Relaxed structures from a DFT study of Ga2O3 (C2/m); β-gallia-type structure, axes b < c < a, β = 104°, in compression along [100]

They can include metastable forms, forms that only their symmetry keeps from distorting, and reference structures, such as a clean host or a free molecule. Many lattices were held, and may come from another functional.

The crystal (Ga2O3), relaxed in r2SCAN with its compressive strain held at 0.8% and its other strains free:
{"group": "C2/m", "cell": {"a": 12.175, "b": 3.052, "c": 5.832, "beta": 103.79}, "sites": [["Ga", "4i", 0.0914, 0, 0.7963], ["Ga", "4i", 0.1587, 0.5, 0.3143], ["O", "4i", 0.0044, 0.5, 0.745], ["O", "4i", 0.1653, 0, 0.1101], ["O", "4i", 0.1729, 0, 0.5624]]}

The crystal (Ga2O3), relaxed in r2SCAN with its compressive strain held at 2% and its other strains free:
{"group": "C2/m", "cell": {"a": 12.028, "b": 3.063, "c": 5.858, "beta": 103.85}, "sites": [["Ga", "4i", 0.093, 0, 0.7986], ["Ga", "4i", 0.1586, 0.5, 0.3147], ["O", "4i", 0.0056, 0.5, 0.7473], ["O", "4i", 0.1668, 0, 0.1118], ["O", "4i", 0.1721, 0, 0.5609]]}

The crystal (Ga2O3), relaxed in r2SCAN with its compressive strain held at 4% and its other strains free:
{"group": "C2/m", "cell": {"a": 11.782, "b": 3.079, "c": 5.902, "beta": 103.89}, "sites": [["Ga", "4i", 0.0957, 0, 0.8029], ["Ga", "4i", 0.1584, 0.5, 0.3159], ["O", "4i", 0.0078, 0.5, 0.7515], ["O", "4i", 0.1695, 0, 0.1149], ["O", "4i", 0.1706, 0, 0.5583]]}

The crystal (Ga2O3), relaxed in r2SCAN with its compressive strain held at 6% and its other strains free:
{"group": "C2/m", "cell": {"a": 11.537, "b": 3.088, "c": 5.955, "beta": 103.96}, "sites": [["Ga", "4i", 0.1005, 0, 0.8093], ["Ga", "4i", 0.1573, 0.5, 0.3191], ["O", "4i", 0.0112, 0.5, 0.7582], ["O", "4i", 0.1685, 0, 0.5552], ["O", "4i", 0.1736, 0, 0.1201]]}

The crystal (Ga2O3), relaxed in r2SCAN with its compressive strain held at 8% and its other strains free:
{"group": "C2/m", "cell": {"a": 11.291, "b": 3.092, "c": 6.018, "beta": 104.09}, "sites": [["Ga", "4i", 0.1059, 0, 0.8152], ["Ga", "4i", 0.1562, 0.5, 0.3222], ["O", "4i", 0.0147, 0.5, 0.766], ["O", "4i", 0.1659, 0, 0.5515], ["O", "4i", 0.1787, 0, 0.1251]]}

The crystal (Ga2O3), relaxed in r2SCAN with its compressive strain held at 10% and its other strains free:
{"group": "C2/m", "cell": {"a": 11.046, "b": 3.077, "c": 6.105, "beta": 104.21}, "sites": [["Ga", "4i", 0.1143, 0, 0.3225], ["Ga", "4i", 0.1541, 0.5, 0.8274], ["O", "4i", 0.0191, 0.5, 0.2767], ["O", "4i", 0.1626, 0, 0.0466], ["O", "4i", 0.1862, 0, 0.6316]]}

The crystal (Ga2O3), relaxed in r2SCAN with its compressive strain held at 12% and its other strains free:
{"group": "C2/m", "cell": {"a": 10.801, "b": 3.051, "c": 6.219, "beta": 104.24}, "sites": [["Ga", "4i", 0.1231, 0, 0.8286], ["Ga", "4i", 0.1518, 0.5, 0.333], ["O", "4i", 0.0229, 0.5, 0.7875], ["O", "4i", 0.159, 0, 0.5418], ["O", "4i", 0.1943, 0, 0.1373]]}

The crystal (Ga2O3), relaxed in r2SCAN with its compressive strain held at 8.8% and its other strains free:
{"group": "C2/m", "cell": {"a": 11.193, "b": 3.088, "c": 6.049, "beta": 104.13}, "sites": [["Ga", "4i", 0.109, 0, 0.818], ["Ga", "4i", 0.1556, 0.5, 0.3239], ["O", "4i", 0.0163, 0.5, 0.7704], ["O", "4i", 0.1646, 0, 0.5495], ["O", "4i", 0.1816, 0, 0.1276]]}

The crystal (Ga2O3), relaxed in PBEsol with its compressive strain held at 0.8% and its other strains free:
{"group": "C2/m", "cell": {"a": 12.193, "b": 3.058, "c": 5.833, "beta": 103.72}, "sites": [["Ga", "4i", 0.0915, 0, 0.7969], ["Ga", "4i", 0.1588, 0.5, 0.3146], ["O", "4i", 0.0044, 0.5, 0.7454], ["O", "4i", 0.1664, 0, 0.1106], ["O", "4i", 0.1728, 0, 0.5616]]}

The crystal (Ga2O3), relaxed in PBEsol with its compressive strain held at 2% and its other strains free:
{"group": "C2/m", "cell": {"a": 12.045, "b": 3.068, "c": 5.858, "beta": 103.75}, "sites": [["Ga", "4i", 0.093, 0, 0.7994], ["Ga", "4i", 0.1587, 0.5, 0.315], ["O", "4i", 0.0056, 0.5, 0.7476], ["O", "4i", 0.1679, 0, 0.1124], ["O", "4i", 0.172, 0, 0.5603]]}

The crystal (Ga2O3), relaxed in PBEsol with its compressive strain held at 4% and its other strains free:
{"group": "C2/m", "cell": {"a": 11.799, "b": 3.083, "c": 5.906, "beta": 103.83}, "sites": [["Ga", "4i", 0.0964, 0, 0.8043], ["Ga", "4i", 0.1582, 0.5, 0.3164], ["O", "4i", 0.0082, 0.5, 0.7526], ["O", "4i", 0.1704, 0, 0.5576], ["O", "4i", 0.1711, 0, 0.1162]]}

The crystal (Ga2O3), relaxed in PBEsol with its compressive strain held at 6% and its other strains free:
{"group": "C2/m", "cell": {"a": 11.554, "b": 3.093, "c": 5.959, "beta": 103.95}, "sites": [["Ga", "4i", 0.1009, 0, 0.8099], ["Ga", "4i", 0.1573, 0.5, 0.3189], ["O", "4i", 0.0113, 0.5, 0.7593], ["O", "4i", 0.1682, 0, 0.5541], ["O", "4i", 0.1752, 0, 0.1208]]}

The crystal (Ga2O3), relaxed in PBEsol with its compressive strain held at 10% and its other strains free:
{"group": "C2/m", "cell": {"a": 11.062, "b": 3.075, "c": 6.122, "beta": 104.29}, "sites": [["Ga", "4i", 0.1157, 0, 0.8234], ["Ga", "4i", 0.1539, 0.5, 0.3276], ["O", "4i", 0.0195, 0.5, 0.7794], ["O", "4i", 0.1619, 0, 0.5451], ["O", "4i", 0.1888, 0, 0.1331]]}

The crystal (Ga2O3), relaxed in PBEsol with its compressive strain held at 8% and its other strains free:
{"group": "C2/m", "cell": {"a": 11.308, "b": 3.091, "c": 6.029, "beta": 104.13}, "sites": [["Ga", "4i", 0.1075, 0, 0.8166], ["Ga", "4i", 0.1559, 0.5, 0.3226], ["O", "4i", 0.0152, 0.5, 0.7686], ["O", "4i", 0.1653, 0, 0.5498], ["O", "4i", 0.1813, 0, 0.1267]]}

The crystal (Ga2O3), relaxed in PBEsol with its compressive strain held at 8.48% and its other strains free:
{"group": "C2/m", "cell": {"a": 11.249, "b": 3.089, "c": 6.049, "beta": 104.16}, "sites": [["Ga", "4i", 0.1092, 0, 0.8182], ["Ga", "4i", 0.1555, 0.5, 0.3237], ["O", "4i", 0.0162, 0.5, 0.7711], ["O", "4i", 0.1646, 0, 0.5487], ["O", "4i", 0.183, 0, 0.1282]]}

The crystal (Ga2O3), relaxed in PBEsol with its compressive strain held at 7% and its other strains free:
{"group": "C2/m", "cell": {"a": 11.431, "b": 3.093, "c": 5.992, "beta": 104.04}, "sites": [["Ga", "4i", 0.104, 0, 0.3133], ["Ga", "4i", 0.1567, 0.5, 0.8206], ["O", "4i", 0.0132, 0.5, 0.2638], ["O", "4i", 0.1668, 0, 0.0521], ["O", "4i", 0.1781, 0, 0.6238]]}

The crystal (Ga2O3), relaxed in PBEsol with its compressive strain held at 6.5% and its other strains free:
{"group": "C2/m", "cell": {"a": 11.492, "b": 3.093, "c": 5.975, "beta": 103.99}, "sites": [["Ga", "4i", 0.1024, 0, 0.8116], ["Ga", "4i", 0.157, 0.5, 0.3197], ["O", "4i", 0.0123, 0.5, 0.7615], ["O", "4i", 0.1675, 0, 0.5531], ["O", "4i", 0.1767, 0, 0.1223]]}

The crystal (Ga2O3), relaxed in PBEsol with its compressive strain held at 7.5% and its other strains free:
{"group": "C2/m", "cell": {"a": 11.369, "b": 3.092, "c": 6.01, "beta": 104.08}, "sites": [["Ga", "4i", 0.1057, 0, 0.8149], ["Ga", "4i", 0.1563, 0.5, 0.3216], ["O", "4i", 0.0142, 0.5, 0.7662], ["O", "4i", 0.1661, 0, 0.551], ["O", "4i", 0.1797, 0, 0.1252]]}

The crystal (Ga2O3), relaxed in RPBE with its compressive strain held at 0.8% and its other strains free:
{"group": "C2/m", "cell": {"a": 12.505, "b": 3.119, "c": 5.946, "beta": 103.67}, "sites": [["Ga", "4i", 0.0901, 0, 0.7958], ["Ga", "4i", 0.1584, 0.5, 0.3141], ["O", "4i", 0.0046, 0.5, 0.7437], ["O", "4i", 0.1631, 0, 0.1098], ["O", "4i", 0.1737, 0, 0.5649]]}

The crystal (Ga2O3), relaxed in RPBE with its compressive strain held at 2% and its other strains free:
{"group": "C2/m", "cell": {"a": 12.354, "b": 3.131, "c": 5.97, "beta": 103.71}, "sites": [["Ga", "4i", 0.0913, 0, 0.7976], ["Ga", "4i", 0.1585, 0.5, 0.314], ["O", "4i", 0.0055, 0.5, 0.7451], ["O", "4i", 0.1641, 0, 0.111], ["O", "4i", 0.1732, 0, 0.564]]}

The crystal (Ga2O3), relaxed in RPBE with its compressive strain held at 4% and its other strains free:
{"group": "C2/m", "cell": {"a": 12.102, "b": 3.15, "c": 6.01, "beta": 103.74}, "sites": [["Ga", "4i", 0.0934, 0, 0.3013], ["Ga", "4i", 0.1584, 0.5, 0.8144], ["O", "4i", 0.0072, 0.5, 0.2482], ["O", "4i", 0.1662, 0, 0.6133], ["O", "4i", 0.1721, 0, 0.0621]]}

The crystal (Ga2O3), relaxed in RPBE with its compressive strain held at 6% and its other strains free:
{"group": "C2/m", "cell": {"a": 11.85, "b": 3.168, "c": 6.054, "beta": 103.8}, "sites": [["Ga", "4i", 0.0962, 0, 0.8056], ["Ga", "4i", 0.1581, 0.5, 0.3157], ["O", "4i", 0.0094, 0.5, 0.7525], ["O", "4i", 0.1688, 0, 0.1163], ["O", "4i", 0.1705, 0, 0.5596]]}

The crystal (Ga2O3), relaxed in RPBE with its compressive strain held at 8% and its other strains free:
{"group": "C2/m", "cell": {"a": 11.598, "b": 3.18, "c": 6.105, "beta": 103.86}, "sites": [["Ga", "4i", 0.1003, 0, 0.8109], ["Ga", "4i", 0.1575, 0.5, 0.3181], ["O", "4i", 0.0123, 0.5, 0.7586], ["O", "4i", 0.1684, 0, 0.5565], ["O", "4i", 0.1726, 0, 0.1204]]}

The crystal (Ga2O3), relaxed in RPBE with its compressive strain held at 10% and its other strains free:
{"group": "C2/m", "cell": {"a": 11.345, "b": 3.182, "c": 6.167, "beta": 103.93}, "sites": [["Ga", "4i", 0.106, 0, 0.8175], ["Ga", "4i", 0.1563, 0.5, 0.3223], ["O", "4i", 0.0159, 0.5, 0.7669], ["O", "4i", 0.1657, 0, 0.5525], ["O", "4i", 0.178, 0, 0.1257]]}

The crystal (Ga2O3), relaxed in RPBE with its compressive strain held at 12% and its other strains free:
{"group": "C2/m", "cell": {"a": 11.093, "b": 3.162, "c": 6.263, "beta": 104.02}, "sites": [["Ga", "4i", 0.1148, 0, 0.825], ["Ga", "4i", 0.1542, 0.5, 0.3289], ["O", "4i", 0.0202, 0.5, 0.7777], ["O", "4i", 0.1622, 0, 0.5473], ["O", "4i", 0.186, 0, 0.1322]]}

The crystal (Ga2O3), relaxed in RPBE with its compressive strain held at 14% and its other strains free:
{"group": "C2/m", "cell": {"a": 10.841, "b": 3.122, "c": 6.409, "beta": 104.09}, "sites": [["Ga", "4i", 0.1256, 0, 0.8321], ["Ga", "4i", 0.1512, 0.5, 0.3372], ["O", "4i", 0.0242, 0.5, 0.7893], ["O", "4i", 0.1582, 0, 0.5417], ["O", "4i", 0.1958, 0, 0.1384]]}

The crystal (Ga2O3), relaxed in RPBE with its compressive strain held at 10.84% and its other strains free:
{"group": "C2/m", "cell": {"a": 11.24, "b": 3.176, "c": 6.203, "beta": 103.96}, "sites": [["Ga", "4i", 0.1094, 0, 0.8207], ["Ga", "4i", 0.1555, 0.5, 0.3249], ["O", "4i", 0.0177, 0.5, 0.7714], ["O", "4i", 0.1643, 0, 0.5505], ["O", "4i", 0.1811, 0, 0.1284]]}
